Relaxed structures from a DFT study of an O vacancy near the interface of amorphous HfO2 on amorphous In3GaZn2O8

They can include metastable forms and reference structures, such as a clean host or a free molecule. Learned potentials proposed many of the starting structures, and made any amorphous part.

A periodic cell (Ga10Hf40In30O159Zn20, charge +1, net moment 1 μB), relaxed in r2SCAN:
259
Lattice="11 0 0 0 11 0 0 0 26.6804" pbc="T T T"
O 4.359 5.749 0.322
In 1.727 9.252 0.254
O 5.08 0.001 0.498
Ga 0.842 4.078 0.735
O 3.481 8.271 0.722
In 9.633 1.827 0.932
O 10.509 5.387 0.892
Zn 5.074 1.861 1.085
O 0.416 7.775 1.12
O 7.01 5.302 1.42
Zn 6.911 7.391 1.417
O 7.418 9.662 1.481
O 8.86 7.34 1.587
In 9.628 9.382 1.779
O 0.608 2.603 1.908
O 0.719 10.203 1.899
In 1.902 0.945 1.991
O 1.954 5.062 1.954
In 4.861 9.521 1.961
In 3.658 6.52 2.097
Zn 7.234 0.406 2.312
In 8.894 5.247 2.321
O 9.261 0.397 2.448
Zn 5.915 4.117 2.433
Ga 0.739 6.449 2.405
O 3.597 2.138 2.454
O 6.455 2.278 2.463
O 9.174 3.188 2.74
O 5.388 7.619 2.748
O 3.137 10.411 2.971
Zn 3.029 3.806 3.251
O 2.118 7.327 3.319
O 4.599 5.031 3.455
O 5.769 10.712 3.552
O 10.515 5.893 3.655
In 1.542 9.242 3.709
Zn 4.226 0.857 3.907
Zn 7.759 2.466 3.912
O 10.279 9.074 3.89
In 0.016 3.351 3.976
O 7.903 5.597 4.232
O 0.751 1.238 4.274
In 9.972 0.125 4.478
In 5.763 6.579 4.631
In 9.232 7.361 4.623
O 8.011 0.683 4.845
O 1.865 3.955 4.751
O 7.281 8.078 4.877
In 6.62 9.923 5.303
O 3.6 1.29 5.634
O 7.005 3.095 5.627
O 9.763 3.589 5.628
O 3.844 6.954 5.708
Ga 8.069 4.632 5.847
O 1.852 9.4 5.796
In 1.604 0.956 6.234
In 2.615 5.277 6.156
O 6.323 5.513 6.33
O 10.618 0.014 6.517
O 9.909 7.813 6.541
O 4.805 9.691 6.491
Ga 3.35 8.509 6.563
In 7.679 1.428 6.802
Zn 5.476 3.57 6.868
Zn 0.235 9.145 6.944
Ga 4.374 0.414 7.102
O 7.523 10.361 7.155
O 1 5.463 7.427
O 3.8 4.242 7.477
O 8.804 5.154 7.535
O 5.698 1.6 7.567
In 10.626 3.879 7.594
O 0.843 2.149 7.919
Ga 9.166 6.92 7.92
O 2.782 0.239 7.999
O 9.001 2.269 8.11
Zn 6.174 6.127 8.088
O 2.774 8.084 8.281
In 10.3 0.604 8.575
O 7.545 7.459 8.713
O 6.25 4.169 8.777
Zn 1.463 6.663 8.899
O 0.395 9.745 8.86
In 7.019 9.528 8.968
Zn 2.189 1.88 9.309
O 10.446 6.985 9.27
In 4.237 4.439 9.544
Zn 5.697 1.498 9.596
In 8.044 3.606 9.566
In 2.485 9.751 9.572
O 5.294 10.57 9.61
O 8.959 10.082 9.686
O 10.066 4.213 9.849
O 5.193 6.475 9.764
O 4.013 2.398 9.883
O 2.59 5.644 10.238
Ga 10.468 8.786 10.256
O 7.333 1.916 10.534
O 10.279 1.284 10.581
O 2.188 0.443 10.745
Ga 9.857 5.92 10.786
O 1.308 8.073 10.768
In 6.944 6.995 10.911
In 3.687 7.205 11.093
O 1.664 2.965 11.174
O 8.049 5.224 11.231
O 6.718 9.025 11.178
In 8.507 0.405 11.272
O 9.159 7.645 11.272
O 3.626 9.2 11.423
Ga 5.241 10.115 11.525
In 10.653 3.078 11.621
Zn 0.677 0.407 11.906
In 3.513 1.866 11.91
O 4.043 4.027 12.081
In 2.052 4.775 12.14
O 10.678 9.717 12.066
O 10.88 5.247 12.197
O 5.36 0.846 12.304
O 5.328 6.709 12.484
In 1.242 8.368 12.837
In 9.02 8.699 13.083
O 8.027 10.614 13.096
O 10.669 1.585 13.158
Zn 7.971 5.095 13.191
O 2.504 6.596 13.216
Ga 4.959 5.05 13.251
O 2.513 0.935 13.533
O 5.227 9.764 13.659
O 6.449 4.152 13.79
O 7.703 7.262 13.887
O 10.627 7.5 13.893
O 1.219 3.895 13.963
Zn 5.872 7.944 13.956
Hf 6.301 0.396 14.24
Zn 3.389 10.344 14.307
O 9.297 4.514 14.412
Hf 0.024 5.586 14.418
Hf 1.16 1.998 14.72
O 2.227 8.768 14.661
Zn 9.739 0.703 14.751
O 4.293 5.284 14.98
O 5.187 1.955 15.089
Hf 3.137 6.992 15.349
O 0.45 10.917 15.333
O 8.017 0.466 15.418
O 10.441 2.381 15.729
Zn 8.315 6.754 15.654
O 4.916 7.946 15.656
Hf 5.816 3.91 15.778
O 1.505 5.9 15.865
O 2.447 2.399 16.214
O 3.077 10.749 16.248
O 5.771 10.752 16.152
O 10.013 5.962 16.258
O 7.478 2.837 16.395
O 6.925 5.486 16.388
Hf 9.272 3.856 16.455
Hf 1.353 9.745 16.67
Hf 4.311 1.222 16.841
O 7.656 8.031 16.97
Hf 5.793 8.951 17.194
Hf 7.781 0.961 17.348
O 4.643 3.435 17.343
O 2.497 7.861 17.261
O 10.792 8.311 17.369
O 0.142 4.131 17.598
Hf 0.659 6.451 17.692
O 9.474 10.723 17.659
Hf 2.023 3.345 17.912
O 8.627 4.677 18.208
O 5.927 1.288 18.296
O 9.235 2.118 18.251
Hf 9.037 8.844 18.333
Hf 7.059 6.025 18.365
O 5.316 7.404 18.423
O 4.475 9.919 18.509
O 7.209 10.046 18.506
O 1.283 10.694 18.453
O 3.353 1.891 18.662
O 2.194 5.204 18.723
O 0.896 2.159 19.12
Hf 10.487 0.592 19.231
Hf 5.229 3.004 19.446
Hf 10.055 3.706 19.446
O 5.978 4.823 19.361
Hf 3.605 8.166 19.383
O 10.679 5.892 19.502
O 8.338 7.217 19.463
O 1.488 7.728 19.714
O 10.014 9.507 19.986
Hf 5.895 10.711 20.035
Hf 2.498 0.687 20.088
O 6.831 2.44 20.482
O 4.516 1.056 20.713
O 9.825 1.965 20.704
O 8.705 4.529 20.722
Hf 1.531 5.793 20.655
O 3.625 6.597 20.663
O 2.712 9.718 20.723
O 5.077 9.046 20.895
O 0.634 0.196 20.997
O 0.489 4.011 21.038
O 4.28 3.7 21.134
Hf 9.293 6.371 21.141
Hf 0.701 9.086 21.191
O 7.33 10.667 21.374
O 2.297 1.936 21.71
O 0.108 6.995 21.869
Hf 7.492 3.482 21.981
Hf 0.314 2.153 22.09
O 8.021 7.628 22.076
Hf 4.406 5.5 22.221
O 6.42 5.203 22.38
O 2.265 5.644 22.542
Hf 3.908 9.136 22.594
Hf 4.151 2.157 22.651
Hf 8.208 9.539 22.661
O 1.966 8.571 22.813
O 10.226 9.404 22.782
O 4.199 0.036 23.1
O 8.876 5.389 23.073
O 6.194 2.36 23.234
O 8.909 2.624 23.259
O 4.813 7.374 23.268
O 4.043 4.058 23.623
O 0.607 0.678 23.715
O 0.447 3.258 23.812
Hf 7.269 6.595 23.801
Hf 1.361 6.875 23.836
O 8.628 10.931 24.234
O 7.285 8.655 24.26
O 3.218 1.835 24.547
Hf 9.732 4.213 24.536
Hf 7.533 1.705 24.666
Hf 10.512 10.25 24.685
O 3.752 9.201 24.847
O 6.14 0.191 24.905
O 10.94 5.911 24.9
O 5.767 5.794 24.99
O 2.812 6.312 25.053
O 0.59 8.504 25.233
Hf 4.135 0.122 25.253
Hf 1.186 1.892 25.267
O 8.05 3.512 25.476
O 8.413 6.263 25.488
Hf 3.871 4.318 25.598
Hf 4.502 7.386 25.59
Hf 7.285 9.902 26.082
O 10.86 0.558 26.194
O 10.609 3.118 26.189
O 9.292 9.15 26.211
O 2.18 3.507 26.276
Zn 6.768 4.684 26.299
O 5.294 3.144 26.356
Hf 10.037 7.11 26.35
O 2.401 0.315 26.507
O 7.944 0.959 26.614
O 6.056 8.289 26.551

A periodic cell (Ga10Hf40In30O159Zn20, charge +2), relaxed in r2SCAN:
259
Lattice="11 0 0 0 11 0 0 0 26.6804" pbc="T T T"
In 1.729 9.249 0.238
O 4.372 5.754 0.334
O 5.071 0.023 0.505
Ga 0.856 4.084 0.733
O 3.478 8.277 0.734
In 9.655 1.831 0.929
O 10.525 5.397 0.913
Zn 5.068 1.883 1.061
O 0.417 7.79 1.135
O 7.021 5.323 1.429
Zn 6.924 7.409 1.419
O 7.421 9.657 1.483
O 8.871 7.348 1.627
In 9.632 9.393 1.778
In 1.921 0.947 1.939
O 0.626 2.611 1.925
O 1.964 5.077 1.949
In 4.871 9.527 1.941
O 0.723 10.217 1.895
In 3.66 6.539 2.098
Zn 7.236 0.453 2.197
In 8.902 5.249 2.325
O 9.267 0.404 2.45
O 3.598 2.151 2.432
Zn 5.896 4.139 2.398
Ga 0.739 6.452 2.408
O 6.443 2.304 2.456
O 9.182 3.193 2.755
O 5.392 7.634 2.76
O 3.145 10.426 2.962
Zn 3.024 3.818 3.209
O 2.114 7.329 3.339
O 4.601 5.04 3.462
O 5.779 10.751 3.515
O 10.526 5.893 3.671
In 1.547 9.254 3.678
Zn 4.229 0.882 3.87
Zn 7.741 2.472 3.897
O 10.292 9.087 3.905
In 0.021 3.345 3.978
O 7.923 5.597 4.249
O 0.741 1.245 4.309
In 9.972 0.132 4.48
In 5.789 6.576 4.615
In 9.248 7.366 4.614
O 1.879 3.947 4.725
O 8.02 0.715 4.829
O 7.3 8.084 4.867
In 6.629 9.937 5.222
O 3.606 1.302 5.613
O 6.997 3.101 5.642
O 9.759 3.563 5.638
O 3.87 6.958 5.692
O 1.874 9.453 5.772
Ga 8.077 4.627 5.854
In 2.652 5.263 6.108
In 1.621 0.892 6.233
O 6.351 5.537 6.334
Ga 3.362 8.52 6.525
O 4.842 9.694 6.498
O 10.622 10.984 6.533
O 9.92 7.791 6.552
In 7.707 1.433 6.786
Zn 5.484 3.572 6.887
Zn 0.264 9.117 6.943
Ga 4.407 0.444 7.047
O 7.587 10.348 7.044
O 1.003 5.403 7.343
O 3.811 4.261 7.485
O 5.74 1.566 7.606
In 10.657 3.82 7.582
O 8.822 5.111 7.566
O 0.874 2.096 7.923
Ga 9.255 6.863 7.946
O 2.871 0.226 8.021
O 9.002 2.235 8.136
Zn 6.099 6.128 8.078
O 2.702 8.066 8.192
In 10.34 0.585 8.596
O 7.59 7.391 8.723
O 6.225 4.158 8.766
Zn 1.517 6.577 8.796
In 7.254 9.446 8.82
O 0.439 9.723 8.86
Zn 2.196 1.855 9.349
O 10.579 6.975 9.252
In 8.088 3.736 9.502
In 2.493 9.733 9.548
In 4.207 4.428 9.584
Zn 5.819 1.69 9.651
O 5.137 6.463 9.738
O 9.049 10.048 9.687
O 10.122 4.23 9.822
O 4.038 2.358 9.887
O 6.29 10.811 10.002
O 2.551 5.642 10.233
Ga 10.53 8.797 10.286
O 10.207 1.263 10.586
O 7.364 2.269 10.717
O 2.169 0.398 10.775
Ga 9.91 5.922 10.785
In 6.843 6.922 10.907
O 1.498 8.194 10.898
O 4.097 9.205 10.859
In 8.283 0.486 11.113
O 1.66 2.946 11.137
In 3.579 7.251 11.138
O 8.076 5.272 11.212
O 9.298 7.63 11.216
In 10.639 3.049 11.601
O 6.912 8.823 11.607
Ga 5.501 10.095 11.637
Zn 0.608 0.384 11.89
In 3.511 1.82 11.925
O 4.022 4.007 12.056
O 10.643 9.698 12.088
In 2.034 4.749 12.152
O 10.873 5.195 12.198
O 5.379 0.879 12.347
O 5.22 6.681 12.472
In 8.807 8.736 12.922
In 1.09 8.362 12.96
O 8.005 10.777 13.037
O 10.701 1.602 13.154
Zn 7.957 5.111 13.193
O 2.45 6.609 13.213
Ga 4.917 5.022 13.256
O 2.525 0.934 13.56
O 5.195 9.769 13.635
O 6.43 4.168 13.787
O 7.671 7.218 13.881
O 10.483 7.456 13.893
Zn 5.851 7.923 13.922
O 1.225 3.891 13.971
Hf 6.296 0.435 14.265
O 9.277 4.493 14.409
Hf 10.992 5.573 14.424
Zn 3.383 10.354 14.356
Zn 9.714 0.707 14.696
Hf 1.152 1.992 14.735
O 2.206 8.772 14.684
O 4.265 5.273 14.984
O 5.175 1.971 15.1
O 0.434 10.914 15.327
O 8.018 0.413 15.432
Hf 3.124 6.989 15.361
Zn 8.327 6.773 15.639
O 4.906 7.95 15.634
O 10.423 2.375 15.724
Hf 5.815 3.917 15.784
O 1.479 5.912 15.861
O 5.734 10.745 16.139
O 2.443 2.405 16.23
O 9.994 5.941 16.272
O 3.053 10.755 16.275
O 7.471 2.814 16.381
O 6.938 5.476 16.39
Hf 9.256 3.848 16.461
Hf 1.323 9.751 16.682
Hf 4.302 1.228 16.852
O 7.651 8.023 16.971
Hf 5.789 8.944 17.184
O 2.495 7.856 17.269
Hf 7.789 0.95 17.354
O 4.653 3.437 17.354
O 10.784 8.301 17.371
O 0.133 4.122 17.607
Hf 0.645 6.441 17.695
O 9.483 10.715 17.671
Hf 2.011 3.341 17.928
O 8.612 4.658 18.225
O 5.927 1.283 18.296
O 9.231 2.109 18.262
Hf 9.03 8.839 18.336
Hf 7.055 6.021 18.366
O 5.305 7.395 18.407
O 4.475 9.911 18.51
O 7.205 10.044 18.494
O 1.274 10.691 18.469
O 3.352 1.894 18.673
O 2.185 5.206 18.725
O 0.89 2.152 19.137
Hf 10.48 0.585 19.247
Hf 5.232 3.003 19.446
O 5.976 4.827 19.379
Hf 3.597 8.159 19.37
Hf 10.046 3.701 19.454
O 10.671 5.888 19.511
O 8.331 7.212 19.467
O 1.48 7.726 19.719
O 10.008 9.496 19.997
Hf 5.892 10.704 20.031
Hf 2.497 0.681 20.092
O 6.831 2.435 20.488
O 4.517 1.049 20.717
O 9.818 1.963 20.72
O 8.712 4.528 20.745
Hf 1.528 5.793 20.658
O 3.62 6.595 20.663
O 2.712 9.712 20.726
O 5.078 9.04 20.895
O 0.634 0.193 21.009
O 0.492 4.008 21.043
O 4.283 3.694 21.139
Hf 9.29 6.376 21.142
Hf 0.7 9.082 21.193
O 7.333 10.664 21.369
O 2.302 1.93 21.716
O 0.106 6.993 21.881
Hf 7.488 3.477 21.984
Hf 0.321 2.154 22.086
O 8.018 7.634 22.082
Hf 4.409 5.497 22.212
O 6.423 5.203 22.389
O 2.268 5.642 22.546
Hf 4.155 2.154 22.648
Hf 3.907 9.132 22.585
Hf 8.204 9.544 22.664
O 1.963 8.569 22.82
O 10.219 9.41 22.792
O 4.208 0.029 23.103
O 8.881 5.403 23.094
O 6.196 2.361 23.252
O 8.899 2.628 23.279
O 4.808 7.373 23.275
O 4.046 4.06 23.625
O 0.611 0.677 23.72
O 0.447 3.257 23.815
Hf 7.272 6.596 23.801
Hf 1.363 6.872 23.834
O 7.282 8.656 24.269
O 8.622 10.933 24.259
O 3.223 1.833 24.548
Hf 9.736 4.212 24.537
Hf 7.528 1.718 24.684
Hf 10.514 10.255 24.683
O 6.145 0.193 24.92
O 10.944 5.911 24.914
O 3.74 9.2 24.858
O 5.77 5.801 24.996
O 2.813 6.31 25.067
Hf 4.139 0.119 25.245
O 0.585 8.503 25.238
Hf 1.193 1.899 25.258
O 8.074 3.51 25.512
O 8.408 6.278 25.513
Hf 3.881 4.328 25.595
Hf 4.502 7.388 25.584
Hf 7.293 9.893 26.072
O 10.862 0.57 26.197
O 10.628 3.131 26.202
O 9.299 9.151 26.224
O 5.319 3.164 26.348
O 2.201 3.498 26.29
Zn 6.793 4.711 26.297
Hf 10.045 7.111 26.355
O 2.401 0.312 26.504
O 6.044 8.304 26.566
O 7.933 0.962 26.656

A periodic cell (Ga10Hf40In30O159Zn20, charge -1, net moment 1 μB), relaxed in r2SCAN:
259
Lattice="11 0 0 0 11 0 0 0 26.6804" pbc="T T T"
O 4.35 5.737 0.315
In 1.725 9.248 0.26
O 5.064 0.004 0.497
Ga 0.837 4.077 0.738
O 3.482 8.264 0.712
In 9.626 1.83 0.943
O 10.498 5.38 0.885
Zn 5.062 1.866 1.091
O 0.418 7.765 1.113
O 7.005 5.301 1.419
Zn 6.905 7.388 1.41
O 7.405 9.661 1.471
O 8.855 7.34 1.56
In 9.616 9.382 1.785
O 0.59 2.603 1.903
O 0.706 10.2 1.893
In 1.881 0.948 2.012
O 1.947 5.061 1.954
In 4.855 9.523 1.963
In 3.658 6.513 2.094
Zn 7.227 0.406 2.317
In 8.889 5.26 2.329
O 3.583 2.145 2.449
Ga 0.74 6.452 2.41
O 9.245 0.398 2.456
O 6.453 2.282 2.457
Zn 5.924 4.123 2.461
O 9.162 3.198 2.746
O 5.387 7.619 2.735
O 3.127 10.408 2.961
Zn 3.027 3.806 3.277
O 2.12 7.337 3.304
O 4.595 5.036 3.458
O 5.764 10.719 3.549
O 10.507 5.913 3.655
In 1.529 9.245 3.722
Zn 4.215 0.854 3.901
Zn 7.753 2.47 3.925
O 10.265 9.08 3.884
In -0.001 3.369 3.998
O 7.89 5.624 4.228
O 0.729 1.261 4.274
In 9.958 0.128 4.498
In 5.753 6.607 4.643
In 9.227 7.378 4.654
O 1.853 3.982 4.76
O 8.002 0.706 4.876
O 7.273 8.11 4.868
In 6.619 9.952 5.323
O 3.553 1.315 5.599
O 7.002 3.126 5.624
O 9.768 3.649 5.651
O 3.832 6.977 5.681
O 1.836 9.38 5.793
Ga 8.065 4.664 5.853
In 2.588 5.321 6.169
In 1.57 1.036 6.259
O 6.308 5.544 6.339
O 10.619 0.035 6.526
O 4.779 9.719 6.453
O 9.89 7.878 6.558
Ga 3.342 8.521 6.557
In 7.642 1.469 6.842
Zn 5.462 3.615 6.852
Zn 0.258 9.167 6.979
Ga 4.317 0.43 7.067
O 7.482 10.403 7.188
O 0.99 5.548 7.441
O 5.631 1.628 7.515
O 3.781 4.27 7.462
O 8.782 5.232 7.512
In 10.613 3.958 7.65
O 0.826 2.205 7.935
Ga 9.145 6.984 7.941
O 2.738 0.259 7.976
O 9.009 2.311 8.098
Zn 6.223 6.126 8.131
O 2.788 8.104 8.274
In 10.276 0.619 8.572
O 6.251 4.165 8.75
O 7.52 7.509 8.715
O 0.4 9.776 8.881
Zn 1.447 6.714 8.958
In 6.97 9.555 8.998
O 10.41 7.054 9.293
Zn 2.065 1.955 9.413
Zn 5.558 1.501 9.531
In 4.242 4.48 9.519
In 8.06 3.635 9.599
In 2.519 9.767 9.569
O 5.173 10.562 9.575
O 8.931 10.089 9.684
O 10.105 4.294 9.794
O 5.21 6.47 9.816
O 3.926 2.461 9.897
O 2.591 5.639 10.24
O 7.26 1.85 10.308
Ga 10.44 8.806 10.259
O 10.312 1.234 10.57
O 1.346 8.073 10.732
O 2.252 0.455 10.762
Ga 9.834 5.926 10.815
In 6.975 7.022 11.002
O 8.018 5.229 11.148
In 3.7 7.186 11.147
O 6.65 9.061 11.146
In 8.468 0.493 11.223
O 1.489 2.925 11.275
O 9.115 7.672 11.321
O 3.609 9.189 11.465
Ga 5.191 10.153 11.511
Zn 0.701 0.391 11.844
In 10.398 3.015 11.784
In 3.51 1.909 11.943
O 10.721 9.684 12.038
O 3.998 4.055 12.113
In 1.968 4.763 12.112
O 10.969 5.556 12.233
O 5.372 0.877 12.273
O 5.381 6.726 12.526
In 1.247 8.314 12.82
Zn 8.226 3.964 12.872
O 7.997 10.707 13.029
In 9.065 8.804 13.109
O 10.802 1.359 13.241
Ga 5.058 5.031 13.21
O 2.587 6.611 13.19
O 2.602 1.011 13.61
O 6.503 4.042 13.726
O 5.182 9.824 13.682
O 1.123 3.934 13.973
O 10.645 7.623 14.016
Zn 5.834 8.019 13.97
O 7.682 7.692 14.074
Hf 6.329 0.389 14.22
Zn 3.363 10.368 14.333
Hf 10.957 5.659 14.403
O 9.169 4.712 14.476
Hf 1.155 2.033 14.704
O 2.244 8.762 14.671
Zn 9.784 0.657 14.781
O 4.369 5.269 14.946
O 5.198 1.926 15.079
Hf 3.159 6.964 15.308
O 8.064 0.359 15.416
Zn 8.289 6.683 15.542
O 0.5 10.948 15.466
O 10.39 2.421 15.675
Hf 5.848 3.876 15.727
O 4.897 7.949 15.68
O 1.501 5.925 15.835
O 2.459 2.393 16.232
O 5.832 10.759 16.19
O 10.018 5.99 16.33
O 3.128 10.722 16.301
O 7.505 2.779 16.355
Hf 9.253 3.886 16.438
O 6.962 5.427 16.381
Hf 1.396 9.72 16.695
Hf 4.348 1.217 16.843
O 7.646 7.931 17.04
Hf 5.819 8.927 17.198
Hf 7.794 0.909 17.327
O 4.721 3.396 17.325
O 2.534 7.817 17.299
O 10.829 8.303 17.403
O 0.132 4.094 17.601
Hf 0.663 6.43 17.674
O 9.486 10.675 17.669
Hf 2.004 3.307 17.923
O 8.611 4.621 18.234
O 5.952 1.266 18.32
O 9.235 2.056 18.278
Hf 7.075 6.015 18.342
Hf 9.049 8.794 18.325
O 5.317 7.38 18.427
O 4.498 9.887 18.532
O 7.23 10.014 18.518
O 1.308 10.652 18.499
O 3.372 1.893 18.676
O 2.198 5.169 18.722
O 0.894 2.113 19.127
Hf 10.485 0.545 19.244
Hf 3.6 8.134 19.346
Hf 5.252 3.001 19.435
Hf 10.047 3.659 19.44
O 5.974 4.828 19.359
O 10.686 5.861 19.505
O 8.351 7.176 19.482
O 1.486 7.704 19.732
O 10.009 9.471 20.003
Hf 5.912 10.691 20.036
Hf 2.513 0.659 20.082
O 6.839 2.449 20.5
Hf 1.532 5.765 20.643
O 4.53 1.032 20.721
O 9.835 1.924 20.722
O 8.731 4.492 20.743
O 3.627 6.577 20.652
O 2.735 9.689 20.727
O 5.113 9.036 20.923
O 0.651 0.166 21.013
O 0.501 3.977 21.032
O 4.285 3.684 21.129
Hf 9.303 6.342 21.137
Hf 0.713 9.062 21.188
O 7.359 10.671 21.371
O 2.308 1.914 21.705
O 0.109 6.969 21.881
Hf 7.494 3.482 21.999
Hf 0.33 2.13 22.087
O 8.039 7.61 22.081
Hf 4.405 5.487 22.205
O 6.418 5.201 22.377
O 2.267 5.627 22.534
Hf 4.157 2.143 22.642
Hf 3.919 9.125 22.582
Hf 8.223 9.525 22.648
O 1.972 8.553 22.814
O 10.237 9.389 22.79
O 4.197 0.026 23.103
O 8.863 5.364 23.081
O 6.193 2.352 23.244
O 8.907 2.607 23.273
O 4.809 7.356 23.27
O 4.044 4.048 23.614
O 0.616 0.664 23.722
O 0.446 3.243 23.809
Hf 7.266 6.589 23.8
Hf 1.358 6.86 23.824
O 7.283 8.652 24.246
O 8.628 10.918 24.23
O 3.219 1.832 24.545
Hf 9.733 4.197 24.538
Hf 7.534 1.695 24.671
Hf 10.513 10.24 24.687
O 3.755 9.192 24.846
O 6.138 0.181 24.906
O 10.938 5.899 24.894
O 5.767 5.78 24.991
O 2.81 6.296 25.044
O 0.589 8.493 25.232
Hf 4.13 0.114 25.253
Hf 1.183 1.88 25.273
O 8.047 3.507 25.48
O 8.41 6.27 25.482
Hf 3.867 4.306 25.587
Hf 4.496 7.374 25.584
Hf 7.286 9.892 26.072
O 10.848 0.554 26.193
O 10.607 3.11 26.186
O 9.29 9.146 26.205
O 5.29 3.13 26.342
O 2.174 3.505 26.273
Zn 6.758 4.669 26.305
Hf 10.037 7.105 26.347
O 2.39 0.31 26.497
O 6.059 8.277 26.531
O 7.945 0.952 26.61
